Relaxed surfaces of Gd2AlRu3 (R-3m)

Miller indices refer to the conventional cell with roughly a = 5.4 Å, c = 12.8 Å. A slab's termination, or an adsorbate's site, needn't be the most stable one. Unless it was free, the lattice is the bulk crystal's, which may come from another functional.

A (11-23) slab (10 Al, 20 Gd and 30 Ru atoms, net moment 123.4 μB), relaxed in r2SCAN:
60
Lattice="9.3479 0 0 2.7887 10.1902 0 0 0 26.8483" pbc="T T F"
Ru 3.578 5.722 8.048
Gd 8.152 4.229 8.442
Gd 9.564 9.117 8.415
Al 4.64 1.291 8.884
Al 5.933 6.437 8.885
Gd 3.607 8.449 8.89
Ru 9.07 1.216 8.964
Gd 2.141 3.361 8.962
Ru 5.134 3.88 9.037
Ru 10.673 6.31 8.978
Ru 6.656 9.021 9.082
Ru 6.894 1.947 9.875
Ru 8.263 6.966 9.928
Gd 2.182 0.543 10.831
Gd 3.565 5.678 10.905
Ru 4.417 2.637 11.144
Al 9.143 2.619 11.087
Ru 9.821 5.1 11.108
Al 10.541 7.72 11.101
Ru 11.257 10.186 11.071
Ru 5.826 7.735 11.165
Gd 6.734 4.694 11.416
Gd 8.162 9.808 11.395
Ru 2.074 3.257 12.244
Ru 3.486 8.389 12.25
Gd 6.786 1.821 13.102
Gd 8.186 6.922 13.097
Ru 3.682 1.37 13.424
Al 4.372 3.9 13.428
Ru 9.043 3.923 13.42
Ru 5.077 6.465 13.424
Al 5.782 9.031 13.421
Ru 10.458 9.008 13.428
Gd 0.578 0.92 13.746
Gd 1.967 6.009 13.751
Ru 6.667 4.542 14.599
Ru 8.079 9.674 14.604
Gd 3.419 8.237 15.433
Gd 1.991 3.123 15.454
Ru 2.948 0.104 15.705
Ru 4.327 5.196 15.683
Al 8.961 5.211 15.747
Ru 9.68 7.831 15.741
Al 7.57 0.122 15.761
Ru 8.244 2.745 15.777
Gd 6.588 7.253 15.944
Gd 5.183 2.198 16.017
Ru 1.89 5.965 16.92
Ru 0.47 0.794 16.973
Ru 3.497 3.91 17.766
Ru 5.02 9.051 17.812
Ru 7.643 1.525 17.884
Ru 8.828 6.621 17.87
Gd 8.012 9.57 17.886
Al 2.725 1.45 17.964
Gd 6.546 4.482 17.958
Al 4.22 6.494 17.963
Gd 9.937 3.814 18.433
Gd 11.35 8.702 18.407
Ru 6.575 7.209 18.8

A (01-12) slab (6 Al, 12 Gd and 18 Ru atoms, net moment 74.4 μB), relaxed in r2SCAN:
36
Lattice="5.2825 0 0 0 10.9068 0 0 0 26.7566" pbc="T T F"
Al 5.231 0.004 7.845
Ru 2.563 0.012 8.015
Gd 1.429 2.717 8.528
Gd 1.466 8.203 8.521
Ru 4.074 1.488 9.602
Ru 4.081 9.429 9.596
Ru 4.008 4.194 9.675
Ru 4.018 6.703 9.673
Gd 1.43 5.454 10.542
Gd 1.452 0.005 10.552
Al 2.803 8.15 11.448
Ru 0.205 8.178 11.424
Ru 0.187 2.729 11.458
Al 2.788 2.76 11.475
Gd 4.207 0.004 12.409
Gd 4.176 5.448 12.439
Ru 1.581 1.363 13.378
Ru 1.571 4.114 13.385
Ru 1.581 6.817 13.378
Ru 1.592 9.52 13.372
Gd 4.238 2.723 14.347
Gd 4.269 8.185 14.318
Al 0.359 5.484 15.309
Ru 2.958 5.456 15.333
Al 0.374 10.874 15.282
Ru 2.975 10.905 15.299
Gd 1.711 2.722 16.204
Gd 1.732 8.18 16.215
Ru 4.427 6.93 17.083
Ru 4.437 9.44 17.081
Ru 4.371 1.239 17.155
Ru 4.364 4.205 17.16
Gd 1.734 0.01 18.228
Gd 1.697 5.431 18.236
Ru 0.6 2.715 18.742
Al 3.214 2.723 18.912

A (21-31) slab (12 Al, 24 Gd and 36 Ru atoms, net moment 148.4 μB), relaxed in r2SCAN:
72
Lattice="10.5649 0 0 2.12 11.6988 0 0 0 25.9864" pbc="T T F"
Gd 3.947 0.195 8.021
Ru 3.746 5.066 8.008
Gd 10.604 11.422 8.113
Al 7.729 2.915 8.595
Al 2.432 2.956 8.622
Ru 5.1 2.977 8.738
Ru 11.467 8.658 8.754
Ru 6.154 8.877 8.817
Ru 10.34 2.878 8.853
Gd 11.527 5.698 8.94
Gd 6.34 5.75 9.077
Gd 3.588 7.8 9.361
Gd 8.941 7.972 9.396
Ru 6.381 0.915 9.503
Ru 1.225 0.9 9.567
Ru 8.995 4.559 10.212
Al 2.116 10.433 10.278
Ru 4.768 10.477 10.317
Ru 3.633 4.657 10.4
Al 7.427 10.477 10.389
Ru 10.047 10.419 10.583
Gd 9.106 1.448 11.038
Gd 3.829 1.538 11.092
Ru 6.211 8.226 11.214
Ru 11.491 8.21 11.213
Gd 1.082 3.359 11.481
Gd 6.365 3.366 11.459
Ru 7.589 6.074 11.971
Al 10.207 6.114 11.961
Ru 1.238 0.263 12.129
Ru 2.287 6.107 12.053
Al 4.934 6.105 12.053
Ru 6.504 0.269 12.189
Gd 8.776 8.848 12.742
Gd 3.481 8.873 12.664
Ru 8.968 3.958 12.921
Ru 3.717 3.927 13.066
Gd 6.029 10.737 13.245
Gd 11.324 10.712 13.322
Ru 6.181 7.616 13.797
Al 7.751 1.78 13.934
Ru 10.398 1.778 13.934
Ru 11.447 7.623 13.857
Al 2.478 1.772 14.026
Ru 5.096 1.811 14.016
Gd 1.038 4.526 14.505
Gd 6.32 4.52 14.527
Ru 3.314 11.375 14.773
Ru 8.594 11.358 14.773
Gd 8.855 6.348 14.895
Gd 3.579 6.437 14.949
Ru 4.758 9.166 15.403
Ru 9.052 3.228 15.587
Al 7.378 9.108 15.598
Ru 10.037 9.107 15.669
Al 2.124 9.152 15.709
Ru 3.69 3.327 15.774
Ru 11.46 6.986 16.42
Ru 6.304 6.971 16.483
Gd 9.097 0.085 16.625
Gd 5.864 11.612 16.591
Gd 6.345 2.136 16.909
Gd 1.158 2.188 17.046
Ru 2.345 5.007 17.133
Ru 7.585 4.909 17.249
Ru 8.651 10.707 17.17
Ru 3.338 10.926 17.232
Al 10.253 4.93 17.365
Al 4.956 4.971 17.391
Gd 4.201 8.162 17.873
Ru 8.939 2.82 17.979
Gd 8.737 7.691 17.965

A (0001) slab (6 Al, 12 Gd and 18 Ru atoms, net moment 74.4 μB), relaxed in r2SCAN:
36
Lattice="5.4534 0 0 0 9.4456 0 0 0 28.1048" pbc="T T F"
Al 0 9.435 7.841
Gd 2.727 1.666 8.217
Gd 0 6.211 8.283
Ru 0 1.628 9.774
Ru 1.397 3.962 9.826
Ru 4.057 3.962 9.826
Ru 2.727 6.261 9.833
Ru 1.4 8.628 9.786
Ru 4.054 8.628 9.786
Gd 2.727 1.571 11.377
Gd 0 6.292 11.415
Al 0 3.152 11.899
Al 2.727 7.861 11.918
Gd 0 -0.001 12.453
Gd 2.727 4.719 12.49
Ru 1.366 2.357 14.039
Ru 4.087 2.357 14.039
Ru 2.727 0 14.052
Ru 0 4.723 14.052
Ru 1.366 7.088 14.065
Ru 4.087 7.088 14.065
Gd 2.727 4.726 15.615
Gd 0 0.001 15.651
Al 2.727 1.584 16.187
Al 0 6.294 16.206
Gd 0 3.154 16.69
Gd 2.727 7.875 16.728
Ru 1.4 0.817 18.319
Ru 4.054 0.817 18.319
Ru 2.727 3.184 18.272
Ru 1.397 5.483 18.279
Ru 4.057 5.483 18.279
Ru 0 7.818 18.331
Gd 0 3.235 19.821
Gd 2.727 7.779 19.888
Al 0 0.01 20.263

A (11-23) slab (5 Al, 10 Gd and 15 Ru atoms, net moment 61.4 μB), relaxed in r2SCAN with the first 11 atoms held:
30
Lattice="5.2825 0 0 -2.4675 9.0164 0 0 0 25.993" pbc="T T F"
Ru 1.581 3.629 11.13
Al 0.347 8.138 11.13
Ru 2.989 8.138 11.13
Gd -1.024 5.267 11.422
Ru 1.581 1.156 12.277
Gd 1.719 6.06 13.133
Al 0.347 3.19 13.424
Ru 2.989 3.19 13.424
Ru -0.886 7.698 13.424
Gd 4.259 0.32 13.716
Ru -0.886 5.224 14.571
Ru 4.13 1.941 8.051
Gd -0.908 6.825 8.446
Al 2.814 4.065 8.844
Gd 1.495 1.256 8.978
Ru 0.166 4.006 9.014
Ru 1.616 8.61 8.964
Ru 1.635 6.15 9.889
Gd 4.166 1.969 10.883
Gd 1.737 1.104 15.428
Ru 4.408 2.795 15.694
Ru 0.464 7.257 15.749
Al 3.18 7.253 15.738
Gd 1.812 4.418 15.999
Ru 4.363 0.23 16.922
Ru 0.55 2.369 17.772
Ru 1.818 6.86 17.848
Al 3.161 2.268 17.929
Gd -0.747 5.199 17.866
Gd -0.902 8.602 18.388

A (12-32) slab (12 Al, 24 Gd and 36 Ru atoms, net moment 149 μB), relaxed in r2SCAN:
72
Lattice="9.3479 0 0 2.5924 13.5992 0 0 0 25.6921" pbc="T T F"
Al 9.243 0 7.837
Ru 1.688 7.029 7.979
Gd 7.614 2.888 8.14
Gd 3.703 9.104 8.123
Ru 0.855 2.165 8.734
Gd 3.882 2.807 8.821
Ru 3.781 5.807 8.786
Gd 9.743 9.639 8.755
Ru 9.67 12.69 8.789
Ru 6.699 9.172 8.861
Al 1.451 4.75 9.294
Al 7.4 11.59 9.385
Ru 5.896 4.815 9.529
Gd 8.269 6.668 9.529
Ru 2.532 11.594 9.458
Gd 4.955 13.518 9.708
Ru 5.458 0.413 10.184
Ru 2.029 7.315 10.329
Ru 5.06 10.591 10.277
Ru 8.557 3.897 10.427
Gd 8.559 0.778 10.741
Gd 5.179 7.55 10.751
Ru 1.577 2.779 11.133
Al 6.176 2.801 11.052
Ru 7.553 9.546 11.14
Al 2.772 9.6 11.135
Gd 3.733 4.848 11.574
Gd 9.717 11.636 11.578
Ru 3.887 1.749 11.89
Ru 9.829 8.582 11.934
Ru 3.51 11.992 11.933
Ru 6.879 5.222 12.002
Gd 9.958 5.568 12.358
Gd 6.58 12.316 12.373
Al 1.591 0.779 12.837
Ru 6.211 0.801 12.787
Ru 2.94 7.579 12.905
Al 7.56 7.601 12.856
Gd 8.541 2.812 13.334
Gd 5.164 9.663 13.32
Ru 2.273 3.158 13.69
Ru 5.264 6.631 13.802
Ru 8.234 9.988 13.759
Ru 11.263 13.397 13.758
Gd 5.419 3.532 14.118
Gd 2.027 10.343 14.114
Al 2.976 5.579 14.64
Ru 7.575 5.601 14.559
Ru 4.191 12.433 14.552
Al 8.972 12.379 14.557
Gd 3.973 0.83 14.941
Gd 9.941 7.602 14.952
Ru 9.942 4.483 15.265
Ru 7.122 1.065 15.363
Ru 6.684 11.389 15.416
Ru 3.694 7.967 15.508
Gd 6.789 8.461 15.984
Gd 0.883 1.712 16.163
Ru 3.256 3.565 16.163
Ru 9.212 10.386 16.234
Al 4.344 10.389 16.307
Al 7.701 3.63 16.398
Ru 5.045 12.807 16.832
Ru 5.371 2.573 16.906
Gd 5.269 5.573 16.871
Ru 2.074 9.289 16.903
Gd 11.349 12.34 16.937
Ru 8.297 6.215 16.958
Gd 1.537 5.492 17.552
Gd 8.041 12.875 17.569
Ru 7.464 1.351 17.713
Al 9.256 8.38 17.855

A (01-15) slab (10 Al, 20 Gd and 30 Ru atoms, net moment 123.5 μB), relaxed in r2SCAN:
60
Lattice="9.3479 0 0 -3.1814 10.4325 0 0 0 26.5819" pbc="T T F"
Ru 1.928 3.439 8.029
Gd 7.044 2.16 8.373
Gd 5.305 7.296 8.444
Al 4.279 4.156 8.835
Al 2.873 9.436 8.842
Gd 3.453 1.078 8.908
Ru 0.495 1.537 8.949
Gd 1.824 6.241 8.888
Ru -0.346 4.202 8.951
Ru -1.203 6.833 9.008
Ru -1.929 9.308 9.01
Ru 6.602 4.871 9.902
Ru 5.085 10.084 9.908
Gd 2.025 3.471 10.839
Gd 0.392 8.669 10.775
Ru 5.875 0.432 10.97
Ru 5.129 2.918 10.971
Ru 4.274 5.65 10.981
Ru 3.505 8.134 10.976
Al 1.226 0.363 11.071
Al -0.399 5.588 11.064
Gd 8.214 2.492 11.328
Gd 6.604 7.719 11.363
Ru 3.502 1.055 12.121
Ru 1.891 6.292 12.123
Gd 6.519 4.838 13.028
Gd 4.931 10.054 13.05
Ru 1.095 1.746 13.305
Al 5.785 1.758 13.285
Ru 0.304 4.369 13.291
Ru -0.486 6.992 13.277
Al 4.172 6.979 13.297
Ru -1.286 9.585 13.291
Gd 1.845 9.116 13.532
Gd 3.438 3.9 13.554
Ru 8.066 2.445 14.459
Ru 6.455 7.683 14.461
Gd 3.353 1.018 15.219
Gd 1.743 6.246 15.254
Al 1.008 3.15 15.518
Al -0.617 8.375 15.511
Ru 6.452 0.604 15.606
Ru 5.683 3.088 15.601
Ru 4.828 5.82 15.611
Ru 4.082 8.306 15.612
Gd -1.416 5.267 15.743
Gd 0.217 0.068 15.806
Ru 3.355 3.867 16.68
Ru 1.69 9.087 16.674
Ru 1.812 1.905 17.574
Ru 0.955 4.536 17.631
Ru 0.114 7.201 17.633
Ru -0.644 9.862 17.572
Gd 8.133 2.497 17.694
Al 5.678 4.582 17.746
Gd 6.504 7.66 17.674
Al 3.903 9.734 17.739
Gd 4.652 1.442 18.138
Gd 2.913 6.578 18.209
Ru -1.319 5.298 18.553

A (10-11) slab (6 Al, 12 Gd and 18 Ru atoms, net moment 74 μB), relaxed in r2SCAN:
36
Lattice="5.4534 0 0 0 9.0486 0 0 0 28.663" pbc="T T F"
Ru 2.727 5.711 7.991
Gd 0 7.347 8.213
Gd 2.727 2.662 8.316
Al 2.727 7.461 9.813
Ru 1.298 0.602 9.93
Ru 4.155 0.602 9.93
Al 0 2.848 9.941
Ru 1.3 5.09 9.873
Ru 4.153 5.09 9.873
Gd 0 7.371 11.542
Gd 2.727 2.85 11.576
Ru 2.727 8.858 12.088
Ru 0 4.31 12.161
Gd 2.727 5.827 12.616
Gd 0 1.277 12.72
Al 2.727 1.222 14.331
Ru 1.363 3.5 14.332
Ru 4.09 3.5 14.332
Al 0 5.778 14.332
Ru 1.363 8.024 14.332
Ru 4.09 8.024 14.332
Gd 2.727 5.722 15.943
Gd 0 1.173 16.047
Ru 2.727 2.69 16.502
Ru 0 7.191 16.575
Gd 0 4.15 17.087
Gd 2.727 8.677 17.121
Al 2.727 4.151 18.722
Ru 1.428 6.398 18.733
Ru 4.025 6.398 18.733
Ru 1.427 1.909 18.79
Ru 4.027 1.909 18.79
Al 0 8.587 18.85
Gd 0 4.338 20.347
Gd 2.727 8.701 20.45
Ru 0 1.288 20.672

A (10-11) slab (3 Al, 6 Gd and 9 Ru atoms, net moment 37.4 μB), relaxed in r2SCAN with the first 8 atoms held:
18
Lattice="5.2825 0 0 -2.4675 4.6707 0 0 0 28.1127" pbc="T T F"
Gd -1.024 3.801 11.567
Ru 1.581 2.231 12.118
Gd 4.186 0.661 12.668
Ru 1.581 0.639 14.332
Al 0.347 2.974 14.332
Ru 2.989 2.974 14.332
Gd 4.259 0.617 15.995
Ru -0.886 3.718 16.545
Ru 4.227 0.636 7.998
Gd -0.992 3.781 8.139
Ru 0.243 1.528 9.874
Al 2.823 1.482 9.887
Ru 1.578 3.742 9.874
Gd 1.695 2.162 17.113
Ru -1.045 2.107 18.719
Ru 0.464 4.611 18.719
Al -2.156 4.483 18.806
Gd 1.111 2.514 20.322

A (20-25) slab (12 Al, 24 Gd and 36 Ru atoms, net moment 151 μB), relaxed in r2SCAN:
72
Lattice="10.9068 0 0 -2.7267 11.5725 0 0 0 25.7661" pbc="T T F"
Al 0.009 0.362 7.746
Gd 0.001 4.542 7.943
Gd 5.453 4.81 8.004
Ru -0.006 7.594 8.704
Ru 5.472 7.678 8.734
Ru 1.484 2.128 8.761
Ru 9.435 2.124 8.764
Ru 4.12 2.186 8.816
Ru 6.788 2.179 8.813
Gd 0.072 10.947 9.061
Gd 5.387 10.94 9.062
Gd 8.183 8.834 9.316
Gd 2.73 8.672 9.37
Al 8.163 4.171 9.548
Al 2.744 4.18 9.557
Ru -0.001 0.486 10.288
Ru 5.455 0.494 10.262
Ru -1.401 6.212 10.263
Ru 1.377 6.196 10.28
Ru 4.068 6.209 10.33
Ru 6.86 6.223 10.305
Gd -0.001 3.535 11.044
Gd 5.458 3.572 11.056
Al 0.001 8.364 11.051
Al 5.453 8.381 11.083
Gd 2.751 1.648 11.415
Gd 8.156 1.648 11.415
Ru -1.364 10.433 11.868
Ru 1.38 10.43 11.869
Ru 4.069 10.435 11.877
Ru 6.825 10.442 11.871
Ru 8.184 4.64 12.139
Ru 2.726 4.644 12.153
Gd 2.726 7.678 12.632
Gd 8.18 7.681 12.582
Al 0.002 0.967 12.879
Al 5.452 0.968 12.888
Gd 0 5.83 13.134
Gd 5.453 5.827 13.184
Ru 0.001 8.864 13.613
Ru 5.449 8.868 13.627
Ru 1.347 3.078 13.897
Ru 4.09 3.074 13.898
Ru 6.808 3.065 13.895
Ru 9.564 3.073 13.889
Gd 2.703 0.288 14.351
Gd 8.205 0.288 14.352
Al 2.725 5.144 14.715
Al 8.18 5.126 14.684
Gd 8.176 9.936 14.71
Gd 2.728 9.972 14.722
Ru -1.341 7.299 15.436
Ru -0.002 1.442 15.504
Ru 5.455 1.449 15.478
Ru 1.349 7.312 15.486
Ru 4.127 7.296 15.504
Ru 6.774 7.284 15.462
Al -0.018 9.328 16.209
Al 5.47 9.337 16.218
Gd 5.451 4.674 16.45
Gd -0.003 4.836 16.396
Gd 2.655 2.56 16.705
Gd 8.247 2.568 16.704
Ru -1.393 11.322 16.95
Ru 8.161 5.83 17.032
Ru 6.846 11.329 16.953
Ru 1.243 11.38 17.006
Ru 4.199 11.384 17.002
Ru 2.733 5.914 17.062
Gd 8.181 8.697 17.762
Gd 2.726 8.966 17.823
Al 5.445 1.574 18.02

A (21-31) slab (6 Al, 12 Gd and 18 Ru atoms, net moment 72.7 μB), relaxed in r2SCAN with the first 14 atoms held:
36
Lattice="5.2825 0 0 2.12 11.6988 0 0 0 25.7667" pbc="T T F"
Gd 3.839 1.5 11.006
Ru 6.169 8.266 11.225
Gd 1.096 3.333 11.445
Ru 1.234 0.255 12.109
Ru 2.294 6.104 12.109
Al 4.935 6.104 12.109
Gd 3.491 8.876 12.774
Ru 3.701 3.943 12.993
Gd 6.031 10.709 13.213
Al 2.467 1.781 13.877
Ru 5.109 1.781 13.877
Ru 6.169 7.631 13.877
Gd 1.024 4.552 14.541
Ru 3.354 11.318 14.761
Gd 3.937 0.185 7.98
Ru 3.701 5.075 7.998
Al 2.4 2.949 8.531
Ru 5.062 2.897 8.749
Ru 6.107 8.846 8.815
Gd 6.276 5.727 9.007
Ru 1.212 0.881 9.46
Gd 3.556 7.79 9.472
Al 2.15 10.45 10.336
Ru 4.766 10.484 10.313
Ru 3.649 4.627 10.389
Gd 3.565 6.402 14.942
Ru 3.732 3.253 15.699
Al 2.114 9.132 15.658
Ru 4.774 9.102 15.656
Gd 3.864 0.055 16.479
Ru 6.205 7.005 16.525
Gd 1.209 2.163 16.827
Ru 2.329 4.993 17.145
Ru 3.401 10.824 17.169
Al 4.938 4.895 17.361
Gd 3.566 7.705 17.974

A (02-21) slab (10 Al, 20 Gd and 30 Ru atoms, net moment 123.9 μB), relaxed in r2SCAN:
60
Lattice="9.0486 0 0 3.2867 10.3998 0 0 0 26.9888" pbc="T T F"
Al 3.376 10.377 7.882
Gd 5.985 3.786 8.442
Gd 7.433 9.12 8.375
Gd 9.302 2.867 8.944
Ru 2.245 0.75 9.025
Ru 6.914 0.683 9.017
Ru 3.924 5.804 9.049
Gd 10.791 7.968 8.964
Ru 4.672 8.508 9.029
Ru 3.192 3.373 9.063
Ru 8.437 5.893 9.061
Al 6.158 6.621 9.947
Al 4.563 1.421 9.976
Gd 8.973 0.029 10.929
Gd 10.65 5.219 10.912
Ru 6.826 2.212 11.081
Ru 7.596 4.684 11.111
Ru 8.424 7.406 11.096
Ru 9.218 9.875 11.063
Ru 2.276 2.158 11.247
Ru 3.875 7.335 11.211
Gd 4.598 4.266 11.494
Gd 6.194 9.476 11.477
Al 9.056 2.866 12.316
Al 10.664 8.068 12.291
Gd 4.528 1.422 13.186
Gd 6.154 6.634 13.195
Ru 1.44 0.975 13.494
Ru 2.272 3.598 13.509
Ru 6.808 3.583 13.506
Ru 3.084 6.175 13.494
Ru 3.895 8.751 13.48
Ru 8.408 8.766 13.482
Gd 7.401 0.527 13.803
Gd 9.062 5.715 13.793
Al 4.552 4.281 14.698
Al 6.16 9.483 14.672
Gd 9.023 2.873 15.512
Gd 10.618 8.083 15.494
Ru 3.891 10.191 15.742
Ru 2.292 5.014 15.778
Ru 5.999 2.474 15.925
Ru 6.792 4.943 15.893
Ru 7.62 7.665 15.878
Ru 8.39 10.137 15.908
Gd 2.957 1.92 16.06
Gd 4.566 7.13 16.076
Al 7.367 0.528 17.012
Al 9.058 5.728 17.042
Ru 2.244 6.545 17.94
Ru 6.779 6.456 17.928
Ru 2.976 8.976 17.926
Ru 0.636 1.2 17.963
Ru 5.015 1.266 17.972
Ru 1.495 3.841 17.96
Gd 4.425 4.381 18.025
Gd 5.914 9.482 18.045
Gd 9.232 8.563 18.547
Gd 7.783 3.229 18.613
Al 2.791 1.972 19.107
